Relaxed crystal structures

Ca2La3Ge5 (P63/mmc), relaxed in r2SCAN:
{"group": "P6_3/mmc", "cell": {"a": 4.704, "c": 30.3}, "sites": [["Ca", "4e", 0, 0, 0.1517], ["La", "2c", "1/3", "2/3", 0.25], ["La", "4f", "1/3", "2/3", 0.0546], ["Ge", "2a", 0, 0, 0], ["Ge", "4f", "1/3", "2/3", 0.6095], ["Ge", "4f", "1/3", "2/3", 0.6946]]}

Ca2La3Ge5 (Cmcm), relaxed in r2SCAN:
{"group": "Cmcm", "cell": {"a": 4.578, "b": 11.198, "c": 20.393}, "sites": [["La", "4c", 0, 0.1396, 0.25], ["La", "8f", 0, 0.1396, 0.0514], ["Ca", "8f", 0, 0.1368, 0.65], ["Ge", "4c", 0, 0.4233, 0.25], ["Ge", "8f", 0, 0.4226, 0.0492], ["Ge", "8f", 0, 0.4261, 0.651]]}

Ca2La3Ge5 (Cmcm), relaxed in r2SCAN:
{"group": "Cmcm", "cell": {"a": 22.81, "b": 13.713, "c": 6.71}, "sites": [["La", "4c", 0, 0.05, 0.25], ["La", "8g", 0.2027, 0.0477, 0.25], ["La", "8g", 0.3983, 0.0463, 0.25], ["La", "4c", 0, 0.7767, 0.25], ["Ca", "8g", 0.1994, 0.7769, 0.25], ["Ca", "8g", 0.4006, 0.7747, 0.25], ["Ge", "8f", 0, 0.401, 0.059], ["Ge", "16h", 0.1995, 0.3952, 0.0625], ["Ge", "16h", 0.3987, 0.4017, 0.059]]}

Ca2La3Ge5 (Pnma), relaxed in r2SCAN:
{"group": "Pnma", "cell": {"a": 8.499, "b": 20.387, "c": 6.014}, "sites": [["La", "4c", 0.1793, 0.25, 0.6075], ["La", "8d", 0.1811, 0.0504, 0.6132], ["Ca", "8d", 0.1829, 0.6502, 0.6174], ["Ge", "4c", 0.0342, 0.25, 0.1215], ["Ge", "8d", 0.0354, 0.0503, 0.1291], ["Ge", "8d", 0.0384, 0.6508, 0.1343]]}

Ca2La3Ge5 (Cmcm), relaxed in r2SCAN:
{"group": "Cmcm", "cell": {"a": 4.576, "b": 13.69, "c": 33.316}, "sites": [["Ca", "8f", 0, 0.2218, 0.0468], ["Ca", "8f", 0, 0.9562, 0.051], ["La", "8f", 0, 0.1285, 0.1488], ["La", "8f", 0, 0.4013, 0.1478], ["La", "4c", 0, 0.2231, 0.25], ["La", "4c", 0, 0.9489, 0.25], ["Ge", "8f", 0, 0.5922, 0.0088], ["Ge", "8f", 0, 0.5822, 0.0863], ["Ge", "8f", 0, 0.7704, 0.1085], ["Ge", "8f", 0, 0.7743, 0.1867], ["Ge", "8f", 0, 0.5746, 0.2105]]}

Ca2La3Ge5 (P-1), relaxed in r2SCAN:
{"group": "P-1", "cell": {"a": 8.228, "b": 7.839, "c": 9.556, "alpha": 103.33, "beta": 63.03, "gamma": 91.2}, "sites": [["Ca", "1a", 0, 0, 0], ["Ca", "1e", 0.5, 0.5, 0], ["Ca", "2i", 0.0661, 0.7421, 0.239], ["La", "2i", 0.1648, 0.264, 0.2947], ["La", "2i", 0.6776, 0.3975, 0.2882], ["La", "2i", 0.5475, 0.8816, 0.2527], ["Ge", "2i", 0.1026, 0.3859, 0.0112], ["Ge", "2i", 0.6078, 0.1192, 0.0052], ["Ge", "2i", 0.7954, 0.0781, 0.3982], ["Ge", "2i", 0.2675, 0.6233, 0.4054], ["Ge", "2i", 0.6791, 0.7987, 0.4898]]}

Ca2La3Ge5 (C2/m), relaxed in r2SCAN:
{"group": "C2/m", "cell": {"a": 13.674, "b": 4.583, "c": 66.962, "beta": 96.89}, "sites": [["Ca", "4i", 0.2338, 0, 0.0228], ["Ca", "4i", 0.4396, 0, 0.071], ["Ca", "4i", 0.6461, 0, 0.1192], ["Ca", "4i", 0.8534, 0, 0.1679], ["Ca", "4i", 0.972, 0, 0.0253], ["Ca", "4i", 0.1781, 0, 0.0735], ["Ca", "4i", 0.384, 0, 0.1215], ["Ca", "4i", 0.5892, 0, 0.1699], ["La", "4i", 0.7896, 0, 0.2189], ["La", "4i", 0.0625, 0, 0.2184], ["La", "4i", 0.9135, 0, 0.2693], ["La", "4i", 0.6396, 0, 0.2696], ["La", "4i", 0.8464, 0, 0.3207], ["La", "4i", 0.1202, 0, 0.3208], ["La", "4i", 0.9732, 0, 0.372], ["La", "4i", 0.6992, 0, 0.3719], ["La", "4i", 0.9065, 0, 0.4232], ["La", "4i", 0.1804, 0, 0.4232], ["La", "4i", 0.0333, 0, 0.4744], ["La", "4i", 0.7594, 0, 0.4744], ["Ge", "4i", 0.5952, 0, 0.0046], ["Ge", "4i", 0.8009, 0, 0.0527], ["Ge", "4i", 0.007, 0, 0.1008], ["Ge", "4i", 0.2135, 0, 0.1487], ["Ge", "4i", 0.6106, 0, 0.0435], ["Ge", "4i", 0.8168, 0, 0.0915], ["Ge", "4i", 0.0235, 0, 0.1397], ["Ge", "4i", 0.2245, 0, 0.1876], ["Ge", "4i", 0.4204, 0, 0.1985], ["Ge", "4i", 0.447, 0, 0.2377], ["Ge", "4i", 0.2532, 0, 0.2498], ["Ge", "4i", 0.2785, 0, 0.2895], ["Ge", "4i", 0.4813, 0, 0.3007], ["Ge", "4i", 0.505, 0, 0.3406], ["Ge", "4i", 0.3146, 0, 0.3521], ["Ge", "4i", 0.3379, 0, 0.3918], ["Ge", "4i", 0.5418, 0, 0.4033], ["Ge", "4i", 0.5652, 0, 0.4431], ["Ge", "4i", 0.3747, 0, 0.4545], ["Ge", "4i", 0.398, 0, 0.4943]]}

Ca2La3Ge5 (P21/c), relaxed in r2SCAN:
{"group": "P2_1/a", "cell": {"a": 7.724, "b": 8.408, "c": 16.281, "beta": 94.24}, "sites": [["Ca", "4e", 0.8886, 0.006, 0.2331], ["Ca", "4e", 0.2024, 0.1763, 0.1143], ["La", "4e", 0.5425, 0.8095, 0.0927], ["La", "4e", 0.2455, 0.1617, 0.3752], ["La", "4e", 0.5914, 0.7958, 0.3723], ["Ge", "4e", 0.0143, 0.4005, 0.2376], ["Ge", "4e", 0.7785, 0.6212, 0.2314], ["Ge", "4e", 0.8567, 0.0267, 0.038], ["Ge", "4e", 0.8971, 0.0109, 0.4366], ["Ge", "4e", 0.1267, 0.4003, 0.4966]]}

Ca2La3Ge5 (P21/c), relaxed in r2SCAN:
{"group": "P2_1/a", "cell": {"a": 7.708, "b": 8.433, "c": 16.559, "beta": 101.26}, "sites": [["Ca", "4e", 0.9569, -0.0076, 0.2332], ["Ca", "4e", 0.2314, 0.1784, 0.1143], ["La", "4e", 0.5666, 0.8104, 0.0924], ["La", "4e", 0.683, 0.8388, 0.3761], ["La", "4e", 0.3356, 0.2056, 0.3723], ["Ge", "4e", 0.0741, 0.3987, 0.2347], ["Ge", "4e", 0.8381, 0.6205, 0.2331], ["Ge", "4e", 0.8669, 0.0253, 0.0383], ["Ge", "4e", 0.0678, 0.9901, 0.4369], ["Ge", "4e", 0.8732, 0.5995, 0.4953]]}

Ca2La3Ge5 (P21/c), relaxed in r2SCAN:
{"group": "P2_1/a", "cell": {"a": 7.62, "b": 8.493, "c": 16.451, "beta": 92.82}, "sites": [["La", "4e", 0.8899, 0.0253, 0.2432], ["Ca", "4e", 0.1989, 0.1749, 0.1088], ["La", "4e", 0.5385, 0.8058, 0.0955], ["La", "4e", 0.2551, 0.1469, 0.3851], ["Ca", "4e", 0.5851, 0.796, 0.3727], ["Ge", "4e", -0.0066, 0.4024, 0.2326], ["Ge", "4e", 0.7667, 0.6303, 0.2313], ["Ge", "4e", 0.8555, 0.027, 0.0396], ["Ge", "4e", 0.8946, 0.0027, 0.4357], ["Ge", "4e", 0.1197, 0.3963, 0.493]]}

Ca2La3Ge5 (Cmcm), relaxed in r2SCAN:
{"group": "Cmcm", "cell": {"a": 4.578, "b": 56.159, "c": 4.067}, "sites": [["La", "4c", 0, 0.0284, 0.25], ["La", "4c", 0, 0.2274, 0.25], ["Ca", "4c", 0, 0.4266, 0.25], ["Ca", "4c", 0, 0.6257, 0.25], ["La", "4c", 0, 0.8297, 0.25], ["Ge", "4c", 0, 0.0843, 0.25], ["Ge", "4c", 0, 0.2858, 0.25], ["Ge", "4c", 0, 0.4848, 0.25], ["Ge", "4c", 0, 0.6839, 0.25], ["Ge", "4c", 0, 0.8856, 0.25]]}

LaGe (P21/c), no spin, relaxed in r2SCAN:
{"group": "P2_1/a", "cell": {"a": 7.988, "b": 8.492, "c": 16.29, "beta": 93.55}, "sites": [["La", "4e", 0.8958, 0.0011, 0.2434], ["La", "4e", 0.2137, 0.1766, 0.1156], ["La", "4e", 0.5546, 0.8099, 0.1006], ["La", "4e", 0.2513, 0.1597, 0.3766], ["La", "4e", 0.5915, 0.7982, 0.375], ["Ge", "4e", 0.0243, 0.3824, 0.2379], ["Ge", "4e", 0.7771, 0.6289, 0.2329], ["Ge", "4e", 0.8683, 0.0276, 0.041], ["Ge", "4e", 0.9013, 0.0105, 0.4364], ["Ge", "4e", 0.129, 0.4048, 0.4944]]}

Ca2La3Ge5 (C2221), relaxed in r2SCAN:
{"group": "C222_1", "cell": {"a": 11.318, "b": 11.473, "c": 16.465}, "sites": [["Ca", "8c", 0.1084, 0.0054, 0.114], ["Ca", "8c", 0.185, 0.2595, 0.0007], ["La", "8c", 0.0699, 0.3175, 0.3651], ["La", "8c", 0.0701, 0.3183, 0.6292], ["La", "8c", 0.249, 0.0022, 0.6634], ["Ge", "4a", 0.3235, 0, 0], ["Ge", "4a", 0.5502, 0, 0], ["Ge", "4b", 0, 0.5033, 0.25], ["Ge", "4b", 0, 0.8893, 0.25], ["Ge", "8c", 0.0808, 0.1113, 0.4935], ["Ge", "8c", 0.1734, 0.2293, 0.8022], ["Ge", "8c", 0.1775, 0.23, 0.1962]]}

Ca2La3Ge5 (C2221), relaxed in PBEsol:
{"group": "C222_1", "cell": {"a": 11.179, "b": 11.345, "c": 16.218}, "sites": [["Ca", "8c", 0.1097, 0.0056, 0.1143], ["Ca", "8c", 0.1839, 0.2588, 0.0005], ["La", "8c", 0.0704, 0.3167, 0.3662], ["La", "8c", 0.0707, 0.3179, 0.6287], ["La", "8c", 0.248, 0.0024, 0.6628], ["Ge", "4a", 0.324, 0, 0], ["Ge", "4a", 0.5525, 0, 0], ["Ge", "4b", 0, 0.5032, 0.25], ["Ge", "4b", 0, 0.8898, 0.25], ["Ge", "8c", 0.0813, 0.112, 0.4954], ["Ge", "8c", 0.1728, 0.232, 0.8031], ["Ge", "8c", 0.1746, 0.2314, 0.1962]]}
